Relaxed point defects in Ta2O5 (I41/amd)

Each is one defect in a periodic cell, named by the atoms that it adds and removes. Nearby atoms may have rearranged, and its site needn't be the most stable one. Unless it was free, the lattice is the bulk crystal's, which may come from another functional.

One Ta vacancy (O90Ta35, charge -5), loosely relaxed in r2SCAN:
125
Lattice="11.5537 0 0 0 11.5537 0 5.7769 5.7769 13.0221" pbc="T T T"
O 1.94 3.924 1.843
O 9.615 3.924 1.843
O 5.777 3.954 1.84
O 1.938 7.628 1.842
O 5.775 7.597 1.839
O 9.613 7.63 1.842
Ta 3.851 3.847 1.898
Ta 7.705 3.848 1.898
Ta 11.555 3.823 1.929
Ta 3.847 7.706 1.897
Ta 7.701 7.706 1.898
Ta 11.551 7.731 1.929
Ta 3.787 11.554 1.881
Ta 7.77 11.553 1.883
O 5.781 11.552 2.083
O 9.494 11.549 2.212
O 2.057 11.554 2.205
O 3.903 1.971 2.443
O 7.651 1.971 2.443
O 3.85 5.777 2.438
O 7.705 5.777 2.439
O 3.902 9.582 2.443
O 7.648 9.581 2.443
O 11.552 2.027 2.496
O 11.554 5.777 2.455
O 11.554 9.526 2.497
O 3.857 3.874 4.067
O 7.696 3.873 4.068
O 11.554 3.916 4.085
O 11.552 7.639 4.085
O 3.856 7.681 4.067
O 7.696 7.681 4.068
O 3.908 11.554 4.21
O 7.641 11.554 4.214
Ta 11.552 9.687 4.417
Ta 11.55 13.42 4.415
Ta 3.848 5.777 4.602
Ta 7.708 5.777 4.603
Ta 11.555 5.777 4.613
O 9.613 9.534 4.62
O 13.492 9.533 4.621
Ta 3.845 9.634 4.593
Ta 7.707 9.634 4.594
O 11.555 11.554 4.573
Ta 3.843 13.474 4.594
Ta 7.706 13.473 4.594
O 9.613 13.575 4.621
O 13.492 13.576 4.62
O 5.778 5.778 4.656
O 9.619 5.777 4.659
O 13.49 5.779 4.66
O 5.776 9.506 4.661
O 5.776 13.602 4.661
O 3.836 5.776 6.514
O 7.718 5.777 6.515
O 11.555 5.777 6.549
O 11.553 9.457 6.474
O 3.848 9.621 6.514
O 7.705 9.62 6.514
O 3.847 13.487 6.514
O 7.705 13.487 6.514
O 11.554 13.65 6.473
Ta 11.554 9.615 8.296
Ta 11.554 13.494 8.295
O 3.807 3.847 8.432
O 7.745 3.847 8.432
Ta 3.87 5.777 8.415
Ta 7.684 5.776 8.415
Ta 11.555 5.778 8.428
O 3.808 7.706 8.431
O 7.746 7.706 8.432
Ta 3.849 9.627 8.402
Ta 7.704 9.626 8.402
O 3.826 11.554 8.419
O 7.728 11.553 8.419
O 11.553 11.554 8.363
Ta 3.849 13.481 8.402
Ta 7.704 13.48 8.402
O 11.555 3.858 8.554
O 11.555 7.698 8.554
O 5.777 5.776 8.759
O 9.633 5.777 8.924
O 13.476 5.778 8.925
O 5.777 9.636 8.871
O 9.64 9.644 8.903
O 13.467 9.644 8.904
O 5.776 13.47 8.871
O 9.641 13.464 8.903
O 13.467 13.463 8.904
O 7.701 5.776 10.579
O 11.554 5.778 10.643
O 15.406 5.778 10.579
O 7.708 9.637 10.581
O 15.398 9.637 10.581
O 11.553 9.66 10.624
O 11.553 13.448 10.623
O 7.708 13.47 10.581
O 15.398 13.47 10.581
O 5.777 7.729 10.968
O 5.776 11.553 11.02
O 5.775 15.377 10.968
Ta 9.611 5.777 11.107
Ta 13.497 5.777 11.108
O 9.623 7.707 11.052
O 13.484 7.707 11.054
Ta 5.776 9.612 11.128
Ta 9.641 9.626 11.1
Ta 13.465 9.626 11.101
O 9.601 11.554 11.107
O 13.507 11.554 11.108
Ta 5.776 13.495 11.128
Ta 9.642 13.482 11.1
Ta 13.465 13.482 11.1
O 9.623 15.4 11.053
O 13.484 15.401 11.054
Ta 5.776 5.776 11.261
O 5.774 5.776 12.982
O 9.588 5.777 12.98
O 13.524 5.778 12.982
O 5.776 9.621 12.998
O 9.636 9.592 12.996
O 13.472 9.592 12.997
O 5.776 13.487 12.998
O 9.635 13.516 12.996
O 13.471 13.516 12.997

One Ta vacancy (O90Ta35, charge -4, atomic moments summing to 0.9 μB), loosely relaxed in r2SCAN:
125
Lattice="11.5537 0 0 0 11.5537 0 5.7769 5.7769 13.0221" pbc="T T T"
Ta 11.553 3.818 1.938
O 1.941 3.912 1.875
Ta 3.847 3.852 1.896
O 5.777 3.916 1.882
Ta 7.705 3.852 1.896
O 9.612 3.911 1.874
O 1.94 7.643 1.873
O 5.776 7.638 1.881
O 9.611 7.644 1.873
Ta 3.846 7.702 1.896
Ta 7.704 7.702 1.896
Ta 11.552 7.735 1.938
O 2.016 11.554 1.894
Ta 3.786 11.554 1.903
O 5.776 11.553 1.89
Ta 7.768 11.553 1.903
O 9.537 11.553 1.894
O 3.886 1.952 2.44
O 7.667 1.952 2.44
O 3.858 5.777 2.439
O 7.697 5.777 2.44
O 3.885 9.602 2.44
O 7.666 9.602 2.44
O 11.554 2.022 2.51
O 11.554 5.777 2.462
O 11.553 9.531 2.511
O 3.863 3.861 4.085
O 7.691 3.861 4.086
O 11.553 3.909 4.105
O 11.554 7.644 4.105
O 3.862 7.692 4.085
O 7.691 7.692 4.085
O 3.87 11.554 4.112
O 7.682 11.553 4.112
Ta 11.552 9.678 4.445
Ta 11.554 13.429 4.445
O 11.554 11.553 4.488
Ta 3.85 5.777 4.62
O 5.778 5.778 4.631
Ta 7.708 5.777 4.62
O 9.616 5.778 4.648
Ta 11.556 5.777 4.621
O 13.494 5.778 4.649
Ta 3.842 9.624 4.606
O 5.776 9.583 4.633
Ta 7.709 9.624 4.606
O 9.611 9.57 4.619
O 13.495 9.571 4.619
Ta 3.844 13.483 4.606
O 5.777 13.524 4.633
Ta 7.711 13.483 4.606
O 9.612 13.536 4.617
O 13.496 13.538 4.619
O 3.849 5.776 6.522
O 7.706 5.777 6.522
O 11.555 5.777 6.55
O 11.553 9.481 6.483
O 3.858 9.633 6.514
O 7.695 9.633 6.514
O 3.859 13.473 6.514
O 7.696 13.473 6.514
O 11.554 13.627 6.482
Ta 11.554 9.618 8.315
Ta 11.554 13.491 8.314
O 3.81 3.845 8.419
O 7.742 3.845 8.418
Ta 3.87 5.777 8.434
Ta 7.684 5.776 8.434
Ta 11.554 5.778 8.435
O 3.811 7.707 8.419
O 7.742 7.707 8.42
Ta 3.852 9.627 8.413
Ta 7.701 9.627 8.413
O 3.825 11.553 8.416
O 7.728 11.553 8.417
O 11.553 11.554 8.387
Ta 3.852 13.479 8.413
Ta 7.702 13.478 8.413
O 11.554 3.856 8.546
O 11.554 7.699 8.546
O 5.777 5.776 8.799
O 9.631 5.777 8.933
O 13.478 5.778 8.934
O 5.776 9.637 8.886
O 9.637 9.641 8.915
O 13.469 9.642 8.915
O 5.777 13.469 8.886
O 9.638 13.466 8.914
O 13.47 13.466 8.914
O 7.703 5.776 10.595
O 11.553 5.777 10.633
O 15.403 5.778 10.596
O 7.706 9.637 10.585
O 15.399 9.637 10.585
O 11.553 9.655 10.625
O 7.706 13.471 10.585
O 11.553 13.453 10.624
O 15.399 13.47 10.585
O 5.776 7.729 10.989
O 5.776 11.553 11.036
O 5.775 15.378 10.989
Ta 9.62 5.778 11.128
Ta 13.487 5.777 11.128
O 9.618 7.71 11.073
O 13.488 7.71 11.075
Ta 5.776 9.612 11.14
Ta 9.641 9.627 11.103
Ta 13.465 9.626 11.103
O 9.601 11.554 11.114
O 13.506 11.554 11.114
Ta 5.776 13.495 11.14
Ta 9.641 13.482 11.103
Ta 13.465 13.481 11.103
O 9.618 15.398 11.073
O 13.489 15.398 11.074
Ta 5.776 5.777 11.282
O 5.777 5.776 13.006
O 9.671 5.777 12.997
O 13.435 5.777 12.997
O 5.777 9.624 13.014
O 9.64 9.608 13.008
O 13.467 9.609 13.008
O 5.776 13.484 13.014
O 9.639 13.5 13.008
O 13.466 13.5 13.008

One interstitial Ta atom (O90Ta37, charge +5), loosely relaxed in r2SCAN:
127
Lattice="11.5537 0 0 0 11.5537 0 5.7769 5.7769 13.0221" pbc="T T T"
O 3.851 3.847 -0.001
O 7.707 3.849 0.023
O 11.55 3.849 0.022
O 8.004 8.005 -0.001
O 8.019 11.237 -0.001
O 11.243 11.245 0.001
O 1.896 7.668 1.707
O 5.808 7.667 1.707
O 9.629 8.351 1.656
O 9.628 10.92 1.667
O 1.897 11.593 1.702
O 5.811 11.593 1.697
Ta 3.852 3.851 1.888
Ta 7.712 3.853 1.899
Ta 11.545 3.853 1.898
Ta 3.85 7.698 1.873
Ta 3.855 11.557 1.871
O 1.915 3.855 1.979
O 5.788 3.856 1.98
O 9.629 3.854 1.977
Ta 7.644 7.722 1.951
Ta 11.61 7.723 1.95
Ta 7.649 11.537 1.957
Ta 11.614 11.536 1.954
O 3.853 1.912 2.383
O 7.811 1.883 2.363
O 11.448 1.882 2.363
O 3.852 5.792 2.384
O 7.812 5.824 2.363
O 11.447 5.824 2.364
O 3.853 9.629 2.361
O 7.486 9.629 2.483
O 11.773 9.63 2.483
O 3.853 7.723 4.01
O 7.759 7.709 4.03
O 11.5 7.71 4.03
O 3.854 11.535 4.008
O 7.755 11.549 4.03
O 11.504 11.55 4.03
O 3.852 3.852 4.09
O 7.689 3.852 4.094
O 11.569 3.853 4.094
O 5.787 5.852 4.513
O 13.472 5.853 4.515
O 5.787 13.408 4.514
O 13.472 13.408 4.515
Ta 3.854 5.778 4.582
Ta 7.707 5.765 4.62
O 9.63 5.795 4.592
Ta 11.555 5.766 4.619
Ta 3.855 9.629 4.616
O 5.782 9.631 4.631
Ta 7.705 9.628 4.644
O 9.63 9.634 4.565
Ta 11.558 9.629 4.644
O 13.479 9.632 4.631
Ta 3.852 13.478 4.583
Ta 7.705 13.493 4.621
O 9.629 13.462 4.59
Ta 11.553 13.493 4.62
O 3.853 5.759 6.477
O 7.683 5.795 6.51
O 11.576 5.796 6.509
O 3.853 9.625 6.51
O 7.718 9.623 6.543
O 11.542 9.625 6.543
O 3.853 13.49 6.477
O 7.683 13.457 6.51
O 11.574 13.456 6.51
O 7.685 3.848 8.428
O 11.574 3.848 8.427
Ta 3.852 5.772 8.375
Ta 7.716 5.772 8.399
Ta 11.541 5.773 8.399
O 3.851 7.695 8.389
Ta 3.852 9.623 8.403
Ta 7.702 9.625 8.438
Ta 11.556 9.625 8.437
O 3.85 11.552 8.389
Ta 3.852 13.473 8.376
Ta 7.715 13.477 8.401
Ta 11.541 13.477 8.401
O 3.851 3.847 8.456
O 7.63 7.69 8.507
O 11.627 7.69 8.506
O 7.629 11.559 8.504
O 11.628 11.559 8.506
O 9.629 5.787 8.926
O 9.629 9.626 8.93
O 9.629 13.463 8.927
O 5.772 5.72 8.99
O 13.485 5.721 8.99
O 5.758 9.622 9.01
O 13.499 9.623 9.011
O 5.771 13.529 8.989
O 13.485 13.529 8.99
O 15.406 5.991 10.537
O 15.406 13.259 10.537
O 7.689 9.623 10.636
O 11.569 9.624 10.637
O 7.657 5.666 10.656
O 11.599 5.666 10.657
O 15.406 9.622 10.658
O 7.657 13.583 10.656
O 11.599 13.584 10.657
O 9.628 7.688 11.038
O 9.629 11.561 11.041
O 9.629 15.401 11.044
Ta 5.758 5.827 11.066
Ta 9.628 5.764 11.121
Ta 13.499 5.831 11.065
Ta 5.781 9.622 11.147
Ta 9.629 9.624 11.132
Ta 13.476 9.626 11.148
Ta 5.756 13.417 11.07
Ta 13.499 13.42 11.067
Ta 9.628 13.485 11.122
O 5.815 7.665 11.319
O 13.442 7.667 11.32
O 5.815 11.579 11.312
O 13.444 11.581 11.315
O 5.136 15.403 11.36
O 14.119 15.402 11.357
O 9.628 5.771 12.996
O 9.629 13.479 12.998
O 17.035 13.773 13.02
Ta 15.405 15.411 13.021

One interstitial Ta atom (O90Ta37, charge +4, atomic moments summing to 0.8 μB), relaxed in r2SCAN:
127
Lattice="11.5537 0 0 0 11.5537 0 5.7769 5.7769 13.0221" pbc="T T T"
O 3.851 3.848 -0.001
O 7.711 3.851 0.018
O 11.545 3.851 0.017
Ta 9.626 9.638 -0.001
O 7.95 11.309 -0.001
O 11.311 11.318 0
O 9.629 8.324 1.669
O 9.629 10.948 1.695
O 1.901 11.586 1.743
O 5.803 11.587 1.74
O 1.903 7.673 1.755
O 5.801 7.672 1.751
Ta 3.851 3.851 1.89
Ta 7.712 3.853 1.897
Ta 11.543 3.853 1.896
Ta 3.852 7.699 1.882
Ta 7.657 7.726 1.939
Ta 11.602 7.726 1.939
Ta 7.658 11.535 1.943
Ta 11.598 11.535 1.943
Ta 3.851 11.556 1.88
O 1.914 3.855 1.971
O 5.788 3.856 1.972
O 9.628 3.854 1.975
O 3.852 1.916 2.385
O 7.808 1.885 2.369
O 11.449 1.885 2.369
O 3.852 5.788 2.386
O 7.811 5.823 2.369
O 11.448 5.822 2.371
O 3.853 9.629 2.376
O 7.495 9.629 2.488
O 11.764 9.63 2.489
O 3.854 7.72 4.025
O 7.756 7.707 4.044
O 11.504 7.708 4.046
O 3.853 11.539 4.022
O 7.752 11.552 4.043
O 11.508 11.553 4.045
O 3.851 3.852 4.088
O 7.688 3.853 4.09
O 11.57 3.853 4.09
O 5.786 5.84 4.515
O 13.474 5.841 4.517
O 5.785 13.421 4.515
O 13.473 13.421 4.516
Ta 3.855 5.777 4.586
Ta 7.707 5.769 4.618
O 9.63 5.784 4.597
Ta 11.556 5.769 4.618
Ta 3.855 9.628 4.617
O 5.781 9.633 4.64
Ta 7.705 9.628 4.639
O 9.631 9.635 4.581
Ta 11.558 9.629 4.64
O 13.481 9.633 4.641
Ta 3.852 13.478 4.586
Ta 7.704 13.49 4.619
O 9.629 13.475 4.594
Ta 11.554 13.49 4.619
O 3.853 5.76 6.477
O 7.681 5.797 6.51
O 11.578 5.797 6.51
O 3.854 9.624 6.51
O 7.717 9.623 6.542
O 11.544 9.624 6.543
O 3.853 13.488 6.477
O 7.682 13.455 6.51
O 11.576 13.455 6.51
O 3.851 3.847 8.439
O 7.697 3.848 8.424
O 11.561 3.848 8.425
Ta 3.852 5.772 8.38
Ta 7.713 5.772 8.4
Ta 11.545 5.772 8.401
O 3.851 7.695 8.379
Ta 3.852 9.622 8.403
Ta 7.703 9.624 8.433
Ta 11.556 9.625 8.434
O 3.85 11.55 8.379
Ta 3.853 13.473 8.38
Ta 7.712 13.476 8.402
Ta 11.545 13.477 8.402
O 7.642 7.691 8.505
O 11.616 7.691 8.505
O 7.642 11.557 8.502
O 11.616 11.558 8.503
O 9.629 5.789 8.93
O 9.629 9.626 8.932
O 9.629 13.461 8.93
O 5.775 5.723 8.976
O 13.484 5.724 8.977
O 5.762 9.622 8.996
O 13.496 9.622 8.997
O 5.774 13.525 8.973
O 13.483 13.525 8.974
O 15.406 5.982 10.532
O 15.406 13.267 10.53
O 7.693 9.624 10.634
O 11.565 9.625 10.634
O 15.406 9.62 10.643
O 7.66 13.582 10.648
O 7.66 5.666 10.651
O 11.597 5.668 10.651
O 11.597 13.581 10.65
O 9.629 7.688 11.047
O 9.63 11.562 11.05
O 9.63 15.401 11.045
Ta 5.757 5.816 11.078
Ta 9.628 5.764 11.123
Ta 13.5 5.82 11.078
Ta 5.781 9.62 11.139
Ta 9.629 9.625 11.13
Ta 13.477 9.626 11.139
Ta 5.756 13.426 11.08
Ta 13.501 13.432 11.079
Ta 9.628 13.486 11.124
O 5.812 7.672 11.277
O 13.447 7.674 11.278
O 5.809 11.572 11.266
O 13.452 11.574 11.27
O 5.163 15.401 11.343
O 14.093 15.401 11.334
O 9.627 13.485 13.003
O 13.699 13.707 13.02
O 17.115 13.697 13.02
O 9.627 17.319 13.001

O in place of one Ta atom (O91Ta35, charge -1, atomic moments summing to 1.7 μB), loosely relaxed in r2SCAN:
126
Lattice="11.5537 0 0 0 11.5537 0 5.7769 5.7769 13.0221" pbc="T T T"
O 11.567 3.906 0.033
O 0.01 7.668 0.015
O 3.753 11.539 0.022
O 7.728 11.549 0.036
O 10.418 0.552 0.76
O 9.794 11.551 1.749
O 5.785 3.801 1.923
Ta 3.857 3.865 1.887
Ta 7.721 3.869 1.883
O 9.623 3.934 1.91
O 1.959 4.01 1.906
O 1.961 7.669 1.894
Ta 3.868 7.698 1.887
Ta 7.723 7.72 1.887
O 9.621 7.75 1.904
O 5.786 7.877 1.915
Ta 3.654 11.563 1.929
O 5.709 11.6 1.902
Ta 7.509 11.575 1.926
Ta 11.573 3.894 1.972
Ta 11.575 7.778 1.964
O 1.753 11.583 1.982
O 3.724 1.928 2.389
O 7.767 1.933 2.386
O 3.949 5.798 2.411
O 7.656 5.806 2.414
O 3.74 9.67 2.394
O 7.76 9.684 2.397
O 11.636 2.08 2.53
O 11.543 5.835 2.492
O 11.652 9.583 2.53
O 7.785 11.589 4.038
O 3.904 3.869 4.076
O 7.702 3.878 4.076
O 11.564 3.963 4.128
O 3.907 7.729 4.078
O 7.703 7.733 4.078
O 11.56 7.702 4.119
O 3.83 11.58 4.084
O 5.816 9.737 4.511
Ta 11.626 9.719 4.485
O 11.582 11.605 4.495
O 5.814 13.49 4.506
Ta 11.625 13.479 4.493
Ta 3.874 5.781 4.601
O 5.796 5.841 4.638
Ta 7.725 5.79 4.608
Ta 11.575 5.826 4.636
O 13.516 5.849 4.632
Ta 3.907 9.628 4.635
Ta 7.775 9.632 4.611
O 9.652 9.652 4.606
Ta 3.902 13.489 4.637
Ta 7.777 13.508 4.615
O 9.654 13.585 4.608
O 9.622 5.844 4.655
O 13.542 9.63 4.676
O 13.539 13.606 4.67
O 3.865 5.734 6.504
O 7.701 5.734 6.519
O 11.566 9.472 6.501
O 3.973 9.614 6.526
O 7.69 9.608 6.51
O 3.956 13.437 6.527
O 7.693 13.455 6.51
O 11.568 13.637 6.51
O 11.563 5.77 6.565
Ta 11.567 9.601 8.329
Ta 11.57 13.477 8.337
O 3.855 3.823 8.419
O 7.661 3.821 8.441
Ta 3.803 5.744 8.397
Ta 7.711 5.738 8.41
Ta 11.536 5.76 8.434
O 3.826 7.666 8.396
O 7.681 7.664 8.411
Ta 3.88 9.593 8.432
Ta 7.709 9.589 8.417
O 7.656 11.517 8.43
O 11.554 11.535 8.408
Ta 3.882 13.445 8.434
Ta 7.71 13.44 8.423
O 3.859 11.519 8.453
O 11.536 3.842 8.589
O 11.537 7.673 8.583
O 13.459 5.744 8.945
O 9.627 9.606 8.917
O 13.491 9.599 8.92
O 9.632 13.447 8.916
O 5.787 13.46 8.943
O 13.493 13.46 8.925
O 9.606 5.744 8.95
O 5.753 5.773 8.959
O 5.786 9.545 8.965
O 7.687 5.771 10.609
O 15.374 5.756 10.552
O 15.431 9.544 10.609
O 7.699 9.553 10.608
O 11.564 9.634 10.632
O 7.71 13.434 10.595
O 11.566 13.421 10.638
O 15.431 13.479 10.609
O 11.542 5.738 10.688
Ta 5.73 5.745 11.038
Ta 9.597 5.736 11.149
Ta 13.451 5.736 11.146
O 9.639 7.667 11.1
O 13.5 7.667 11.113
Ta 9.649 9.587 11.108
Ta 13.474 9.59 11.102
O 5.788 11.508 11.078
O 9.581 11.515 11.086
O 13.572 11.52 11.076
Ta 9.649 13.433 11.109
Ta 13.479 13.435 11.11
O 5.869 15.383 11.125
O 9.603 15.37 11.112
O 13.515 15.376 11.132
Ta 5.79 9.601 11.184
Ta 5.794 13.448 11.17
O 5.795 7.615 11.354
O 9.656 9.608 13.01
O 13.468 9.624 13.008
O 9.666 13.425 13.009
O 13.467 13.422 13.012
O 16.775 16.885 12.967

O in place of one Ta atom (O91Ta35, charge -3), loosely relaxed in r2SCAN:
126
Lattice="11.5537 0 0 0 11.5537 0 5.7769 5.7769 13.0221" pbc="T T T"
O 0.012 3.865 0.022
O 0.006 7.673 0.01
O 10.251 0.768 0.587
O 9.579 11.66 1.647
Ta 3.861 3.861 1.907
O 5.793 3.931 1.897
Ta 7.722 3.86 1.906
O 1.958 4.001 1.889
O 9.626 3.955 1.893
O 1.952 7.675 1.88
Ta 3.854 7.728 1.907
Ta 7.716 7.712 1.906
O 9.623 7.697 1.883
O 5.794 7.753 1.899
O 1.883 11.624 1.852
Ta 3.614 11.572 1.913
O 5.769 11.645 1.862
Ta 7.587 11.561 1.933
Ta 11.572 3.866 1.973
Ta 11.561 7.769 1.967
O 3.847 1.976 2.447
O 7.715 1.967 2.449
O 3.902 5.81 2.445
O 7.699 5.804 2.448
O 3.846 9.639 2.443
O 7.741 9.651 2.439
O 11.552 5.821 2.496
O 11.572 9.567 2.529
O 11.603 2.081 2.551
O 3.907 3.887 4.091
O 7.714 3.886 4.099
O 11.569 3.959 4.137
O 3.904 7.731 4.091
O 7.71 7.729 4.094
O 11.573 7.69 4.122
O 3.839 11.585 4.102
O 7.771 11.581 4.083
Ta 11.615 9.715 4.463
O 11.591 11.596 4.503
Ta 11.619 13.469 4.483
Ta 3.879 5.792 4.605
Ta 7.731 5.789 4.628
Ta 11.581 5.817 4.64
O 5.803 5.852 4.648
Ta 3.897 9.644 4.611
Ta 7.77 9.63 4.629
O 9.653 9.638 4.645
O 5.819 9.709 4.596
Ta 3.898 13.491 4.613
O 5.818 13.536 4.615
Ta 7.774 13.501 4.622
O 9.656 13.595 4.643
O 9.63 5.855 4.687
O 13.521 5.851 4.661
O 13.535 9.619 4.657
O 13.537 13.623 4.671
O 3.879 5.739 6.515
O 7.693 5.731 6.537
O 11.581 9.468 6.498
O 3.929 9.62 6.526
O 7.708 9.597 6.531
O 3.922 13.42 6.527
O 7.721 13.438 6.528
O 11.582 13.617 6.514
O 11.574 5.757 6.566
Ta 11.572 9.59 8.327
Ta 11.575 13.465 8.34
O 3.841 3.812 8.42
O 7.674 3.81 8.441
Ta 3.82 5.731 8.409
Ta 7.7 5.726 8.437
Ta 11.542 5.75 8.439
O 3.83 7.666 8.413
O 7.681 7.662 8.425
Ta 3.875 9.582 8.423
Ta 7.714 9.578 8.436
O 7.656 11.51 8.431
O 11.553 11.526 8.412
Ta 3.879 13.432 8.421
Ta 7.717 13.428 8.431
O 3.861 11.514 8.465
O 11.534 3.829 8.577
O 11.533 7.67 8.566
O 9.607 5.742 8.923
O 13.464 5.743 8.915
O 5.753 5.752 8.943
O 9.634 9.61 8.921
O 13.49 9.602 8.92
O 9.637 13.426 8.919
O 13.493 13.439 8.924
O 5.786 13.453 8.935
O 5.783 9.556 8.954
O 11.542 5.74 10.645
O 15.371 5.742 10.555
O 7.693 5.756 10.611
O 7.709 9.575 10.611
O 11.567 9.626 10.639
O 15.425 9.564 10.616
O 7.718 13.415 10.602
O 11.568 13.414 10.64
O 15.429 13.466 10.617
Ta 5.717 5.712 11.096
Ta 9.604 5.731 11.148
O 9.633 7.667 11.067
O 13.502 7.669 11.073
Ta 9.655 9.58 11.121
Ta 13.477 9.585 11.118
O 5.797 11.505 11.072
O 9.603 11.512 11.114
O 13.556 11.518 11.099
Ta 9.652 13.436 11.12
Ta 13.481 13.442 11.118
O 5.884 15.36 11.085
O 9.613 15.359 11.053
O 13.51 15.366 11.07
Ta 13.447 5.737 11.155
O 5.808 7.634 11.215
Ta 5.785 9.573 11.176
Ta 5.79 13.424 11.166
O 16.796 17.048 12.943
O 9.656 9.567 13.019
O 13.477 9.584 13.018
O 9.66 13.477 13.017
O 13.473 13.459 13.017
O 9.614 17.283 13.004
O 13.381 17.287 13.009

O in place of one Ta atom (O91Ta35, charge -5), loosely relaxed in r2SCAN:
126
Lattice="11.5537 0 0 0 11.5537 0 5.7769 5.7769 13.0221" pbc="T T T"
O 7.908 11.554 0.007
O 1.964 3.927 1.82
O 5.797 3.906 1.831
O 9.63 3.929 1.83
O 1.963 7.624 1.818
O 5.796 7.646 1.83
O 9.63 7.62 1.831
Ta 3.873 3.849 1.867
Ta 7.734 3.855 1.878
Ta 3.872 7.704 1.866
Ta 7.734 7.697 1.877
Ta 3.716 11.554 1.893
Ta 7.722 11.553 1.898
Ta 11.582 3.822 1.958
Ta 11.583 7.73 1.959
O 1.988 11.554 2.02
O 5.884 11.552 1.96
O 9.634 11.553 2.336
O 3.904 1.954 2.4
O 7.719 1.952 2.415
O 3.887 5.777 2.412
O 7.698 5.776 2.418
O 3.902 9.599 2.399
O 7.721 9.599 2.414
O 11.578 2.031 2.465
O 11.576 5.776 2.467
O 11.577 9.521 2.467
O 10.49 11.554 3.475
O 3.857 3.87 4.044
O 7.654 3.872 4.048
O 3.856 7.683 4.043
O 7.653 7.68 4.048
O 11.534 3.891 4.076
O 11.536 7.66 4.077
O 3.852 11.553 4.113
O 7.668 11.553 4.167
Ta 11.434 9.857 4.382
Ta 11.433 13.252 4.381
O 13.444 2.019 4.504
O 13.444 9.533 4.505
Ta 3.823 5.777 4.583
Ta 7.683 5.776 4.599
O 9.595 5.777 4.64
Ta 11.529 5.776 4.593
O 13.484 5.775 4.641
Ta 3.742 9.621 4.569
O 5.738 9.562 4.595
Ta 7.638 9.618 4.601
Ta 3.741 13.486 4.57
O 5.738 13.544 4.597
Ta 7.638 13.488 4.602
O 9.564 2.085 4.665
O 5.762 5.776 4.659
O 9.565 9.467 4.663
O 11.903 11.554 5.162
O 11.522 9.361 6.443
O 11.523 13.749 6.443
O 3.825 5.778 6.5
O 7.716 5.778 6.51
O 11.556 5.777 6.543
O 3.797 9.619 6.481
O 7.634 9.625 6.509
O 3.797 13.489 6.482
O 7.633 13.481 6.51
Ta 11.549 9.606 8.239
Ta 11.549 13.504 8.237
O 11.579 11.555 8.293
O 3.841 3.848 8.404
O 7.775 3.848 8.415
Ta 3.887 5.778 8.398
Ta 7.708 5.777 8.415
Ta 11.574 5.778 8.418
O 3.842 7.707 8.403
O 7.774 7.706 8.416
Ta 3.843 9.629 8.382
Ta 7.693 9.628 8.401
O 3.857 11.554 8.383
O 7.766 11.554 8.403
Ta 3.843 13.481 8.383
Ta 7.693 13.48 8.402
O 11.598 3.865 8.578
O 11.597 7.691 8.578
O 5.798 5.776 8.759
O 9.66 5.777 8.93
O 5.777 9.639 8.856
O 9.65 9.636 8.88
O 13.476 9.64 8.887
O 5.778 13.471 8.857
O 9.65 13.473 8.881
O 13.476 13.469 8.886
O 13.505 5.778 8.951
O 7.726 5.777 10.581
O 15.427 5.778 10.566
O 7.71 9.639 10.567
O 15.401 9.632 10.561
O 11.563 9.666 10.607
O 11.563 13.444 10.607
O 7.71 13.47 10.568
O 15.402 13.478 10.561
O 11.586 5.778 10.673
O 5.784 7.73 10.955
O 5.771 11.554 10.999
O 5.784 15.378 10.96
Ta 9.649 5.779 11.115
Ta 13.537 5.778 11.113
O 9.624 7.709 11.056
O 13.492 7.703 11.104
Ta 5.78 9.615 11.135
Ta 9.657 9.63 11.07
Ta 13.469 9.631 11.078
O 9.599 11.555 11.076
O 13.519 11.555 11.092
Ta 5.78 13.494 11.136
Ta 9.657 13.482 11.069
Ta 13.469 13.478 11.077
O 9.625 15.401 11.056
O 13.492 15.406 11.102
Ta 5.799 5.778 11.248
O 9.66 5.778 12.993
O 17.292 5.779 12.969
O 5.785 9.629 12.996
O 9.659 9.613 12.971
O 13.482 9.621 12.981
O 5.783 13.48 12.997
O 9.659 13.497 12.971
O 13.483 13.488 12.981
